Relaxed structures from a DFT study of pyridine adsorbed on bare Ir(111)

They can include metastable forms and reference structures, such as a clean host or a free molecule. Learned potentials proposed many of the starting structures, and made any amorphous part.

A slab (C5H5Ir64N), relaxed in r2SCAN+rVV10 with the first 32 atoms held:
75
Lattice="10.8437 0 0 -5.4218 9.3909 0 0 0 28" pbc="T T F"
Ir 0 1.565 5
Ir 2.711 1.565 5
Ir 5.422 1.565 5
Ir 8.133 1.565 5
Ir -1.355 3.913 5
Ir 1.355 3.913 5
Ir 4.066 3.913 5
Ir 6.777 3.913 5
Ir -2.711 6.261 5
Ir 0 6.261 5
Ir 2.711 6.261 5
Ir 5.422 6.261 5
Ir -4.066 8.608 5
Ir -1.355 8.608 5
Ir 1.355 8.608 5
Ir 4.066 8.608 5
Ir 1.355 0.783 7.213
Ir 4.066 0.783 7.213
Ir 6.777 0.783 7.213
Ir 9.488 0.783 7.213
Ir 0 3.13 7.213
Ir 2.711 3.13 7.213
Ir 5.422 3.13 7.213
Ir 8.133 3.13 7.213
Ir -1.355 5.478 7.213
Ir 1.355 5.478 7.213
Ir 4.066 5.478 7.213
Ir 6.777 5.478 7.213
Ir -2.711 7.826 7.213
Ir 0 7.826 7.213
Ir 2.711 7.826 7.213
Ir 5.422 7.826 7.213
Ir 2.717 0.011 9.418
Ir -1.348 2.345 9.389
Ir 1.373 2.338 9.418
Ir 4.062 2.339 9.415
Ir 6.781 2.345 9.388
Ir -2.704 4.692 9.388
Ir 0.008 4.69 9.392
Ir 2.716 4.687 9.39
Ir 5.428 4.689 9.387
Ir -4.059 7.041 9.386
Ir -1.351 7.043 9.39
Ir 1.361 7.04 9.391
Ir 4.072 7.04 9.39
Ir -5.411 9.39 9.39
Ir 0 9.389 9.39
Ir 2.716 9.387 9.39
Ir -0.019 1.562 11.556
Ir 5.453 1.555 11.553
Ir 8.137 1.564 11.563
Ir -1.354 3.911 11.563
Ir 1.355 3.932 11.564
Ir 4.074 3.935 11.552
Ir 6.782 3.911 11.563
Ir -2.707 6.256 11.562
Ir 0.004 6.258 11.563
Ir 2.717 6.261 11.563
Ir 5.428 6.257 11.565
Ir -4.072 8.587 11.553
Ir -1.336 8.588 11.562
Ir 1.362 8.605 11.565
Ir 4.069 8.604 11.563
Ir 2.717 1.561 11.702
N 2.73 1.56 13.811
H 0.939 0.535 13.937
H 4.522 2.587 13.902
C 1.739 0.982 14.517
C 3.741 2.129 14.497
C 1.729 0.952 15.899
C 3.793 2.134 15.879
H 0.902 0.47 16.402
H 4.635 2.609 16.364
C 2.773 1.536 16.602
H 2.789 1.526 17.685

A slab (C5H5Ir64N), relaxed in r2SCAN+rVV10 with the first 32 atoms held:
75
Lattice="10.8437 0 0 -5.4218 9.3909 0 0 0 28" pbc="T T F"
Ir 0 1.565 5
Ir 2.711 1.565 5
Ir 5.422 1.565 5
Ir 8.133 1.565 5
Ir -1.355 3.913 5
Ir 1.355 3.913 5
Ir 4.066 3.913 5
Ir 6.777 3.913 5
Ir -2.711 6.261 5
Ir 0 6.261 5
Ir 2.711 6.261 5
Ir 5.422 6.261 5
Ir -4.066 8.608 5
Ir -1.355 8.608 5
Ir 1.355 8.608 5
Ir 4.066 8.608 5
Ir 1.355 0.783 7.213
Ir 4.066 0.783 7.213
Ir 6.777 0.783 7.213
Ir 9.488 0.783 7.213
Ir 0 3.13 7.213
Ir 2.711 3.13 7.213
Ir 5.422 3.13 7.213
Ir 8.133 3.13 7.213
Ir -1.355 5.478 7.213
Ir 1.355 5.478 7.213
Ir 4.066 5.478 7.213
Ir 6.777 5.478 7.213
Ir -2.711 7.826 7.213
Ir 0 7.826 7.213
Ir 2.711 7.826 7.213
Ir 5.422 7.826 7.213
Ir 0.003 0.003 9.387
Ir 8.139 0.004 9.388
Ir 1.356 2.345 9.384
Ir 4.076 2.343 9.386
Ir 6.793 2.35 9.398
Ir -1.349 2.358 9.411
Ir -2.69 4.683 9.411
Ir -0.003 4.686 9.406
Ir 2.709 4.694 9.389
Ir 5.434 4.69 9.387
Ir -4.051 7.035 9.386
Ir -1.338 7.026 9.41
Ir 1.347 7.031 9.416
Ir 4.068 7.043 9.383
Ir -2.703 9.385 9.386
Ir 0.008 9.386 9.39
Ir 1.406 3.884 11.546
Ir 0.028 1.544 11.562
Ir 8.139 1.528 11.588
Ir 2.719 1.559 11.559
Ir 5.412 1.554 11.564
Ir 4.072 3.913 11.557
Ir 6.733 3.929 11.589
Ir -2.749 6.297 11.552
Ir 0.014 6.277 11.638
Ir 2.735 6.264 11.559
Ir 5.42 6.266 11.558
Ir -4.067 8.611 11.558
Ir -1.354 8.626 11.561
Ir 1.366 8.622 11.56
Ir 4.07 8.607 11.56
Ir -1.311 3.937 11.754
H 8.097 3.094 12.587
C -0.848 4.546 13.611
N -0.223 5.748 13.602
H 0.673 7.322 14.585
C 0.181 6.367 14.719
C -1.076 3.919 14.839
H -1.561 2.952 14.858
C -0.668 4.545 16.006
C -0.034 5.785 15.951
H 0.294 6.294 16.847
H -0.841 4.066 16.963

A slab (C5H5Ir64N), relaxed in rev-vdW-DF2 with the first 32 atoms held:
75
Lattice="10.9141 0 0 -5.4571 9.4519 0 0 0 28.182" pbc="T T F"
Ir 0 1.575 5.033
Ir 2.729 1.575 5.033
Ir 5.457 1.575 5.033
Ir 8.186 1.575 5.033
Ir -1.364 3.938 5.033
Ir 1.364 3.938 5.033
Ir 4.092 3.938 5.033
Ir 6.821 3.938 5.033
Ir -2.729 6.302 5.033
Ir 0 6.302 5.033
Ir 2.729 6.302 5.033
Ir 5.457 6.302 5.033
Ir -4.092 8.664 5.033
Ir -1.364 8.664 5.033
Ir 1.364 8.664 5.033
Ir 4.092 8.664 5.033
Ir 1.364 0.788 7.26
Ir 4.092 0.788 7.26
Ir 6.821 0.788 7.26
Ir 9.55 0.788 7.26
Ir 0 3.15 7.26
Ir 2.729 3.15 7.26
Ir 5.457 3.15 7.26
Ir 8.186 3.15 7.26
Ir -1.364 5.514 7.26
Ir 1.364 5.514 7.26
Ir 4.092 5.514 7.26
Ir 6.821 5.514 7.26
Ir -2.729 7.877 7.26
Ir 0 7.877 7.26
Ir 2.729 7.877 7.26
Ir 5.457 7.877 7.26
Ir 0.004 0.004 9.436
Ir -1.365 2.366 9.442
Ir 1.376 2.366 9.445
Ir -2.723 4.724 9.449
Ir 5.462 4.715 9.447
Ir -4.085 7.086 9.443
Ir 4.094 7.087 9.442
Ir 4.111 2.345 9.464
Ir 6.813 2.345 9.462
Ir 2.735 4.724 9.454
Ir 0.007 4.76 9.479
Ir -1.351 7.095 9.471
Ir 1.359 7.094 9.471
Ir -2.714 9.444 9.458
Ir 0.005 9.439 9.493
Ir 2.722 9.443 9.458
Ir -0.001 1.589 11.629
Ir 2.685 1.613 11.62
Ir 8.228 1.609 11.619
Ir -1.362 3.947 11.633
Ir 1.365 3.944 11.637
Ir 4.108 3.932 11.64
Ir 6.816 3.933 11.638
Ir -2.769 6.268 11.623
Ir 2.778 6.265 11.622
Ir 5.461 6.299 11.631
Ir -4.128 8.666 11.621
Ir 4.132 8.668 11.624
Ir -1.454 8.687 11.739
Ir 1.458 8.678 11.736
Ir 5.466 1.573 11.768
Ir 0.002 6.3 11.757
N 0 7.152 13.731
C 5.459 0.723 13.785
C -1.178 7.914 13.785
C 1.178 7.912 13.789
C -1.222 9.348 13.823
C 1.225 9.345 13.823
H -2.058 7.346 14.098
H 2.057 7.343 14.104
H 3.323 0.358 14.21
H 7.596 0.355 14.206
H 5.46 1.597 14.45

A slab (C5H5Ir64N), relaxed in vdW-DF2 with the first 32 atoms held:
75
Lattice="11.2731 0 0 -5.6365 9.7628 0 0 0 29.1088" pbc="T T F"
Ir 0 1.627 5.198
Ir 2.818 1.627 5.198
Ir 5.637 1.627 5.198
Ir 8.455 1.627 5.198
Ir -1.409 4.068 5.198
Ir 1.409 4.068 5.198
Ir 4.227 4.068 5.198
Ir 7.045 4.068 5.198
Ir -2.818 6.509 5.198
Ir 0 6.509 5.198
Ir 2.818 6.509 5.198
Ir 5.637 6.509 5.198
Ir -4.227 8.949 5.198
Ir -1.409 8.949 5.198
Ir 1.409 8.949 5.198
Ir 4.227 8.949 5.198
Ir 1.409 0.814 7.499
Ir 4.227 0.814 7.499
Ir 7.045 0.814 7.499
Ir 9.864 0.814 7.499
Ir 0 3.254 7.499
Ir 2.818 3.254 7.499
Ir 5.637 3.254 7.499
Ir 8.455 3.254 7.499
Ir -1.409 5.695 7.499
Ir 1.409 5.695 7.499
Ir 4.227 5.695 7.499
Ir 7.045 5.695 7.499
Ir -2.818 8.136 7.499
Ir 0 8.136 7.499
Ir 2.818 8.136 7.499
Ir 5.637 8.136 7.499
Ir 0.002 0.006 9.738
Ir -1.413 2.446 9.743
Ir 1.418 2.449 9.747
Ir -4.222 7.319 9.745
Ir 4.225 7.321 9.745
Ir 4.246 2.42 9.77
Ir 7.029 2.42 9.769
Ir -2.815 4.879 9.751
Ir 0.003 4.934 9.798
Ir 2.821 4.88 9.757
Ir 5.639 4.867 9.751
Ir -1.398 7.337 9.784
Ir 1.401 7.334 9.785
Ir -2.801 9.755 9.769
Ir 0.002 9.751 9.803
Ir 2.802 9.753 9.769
Ir -0.004 1.642 12.006
Ir 2.765 1.674 11.996
Ir 8.502 1.668 11.995
Ir -1.411 4.076 12.013
Ir 1.407 4.073 12.017
Ir 4.246 4.053 12.021
Ir 7.034 4.054 12.019
Ir -2.873 6.46 11.996
Ir 2.88 6.458 11.995
Ir 5.638 6.506 12.01
Ir -4.273 8.951 11.999
Ir 4.273 8.954 12.002
Ir -1.53 8.975 12.126
Ir 1.531 8.961 12.126
Ir 5.647 1.617 12.191
Ir -0.002 6.494 12.161
N -0.01 7.436 14.215
C 5.638 0.677 14.269
C -1.188 8.196 14.281
C 1.172 8.187 14.286
C -1.23 9.623 14.315
C 1.226 9.613 14.318
H -2.068 7.631 14.559
H 2.046 7.615 14.565
H 3.5 0.328 14.68
H 7.772 0.311 14.683
H 5.641 1.564 14.899
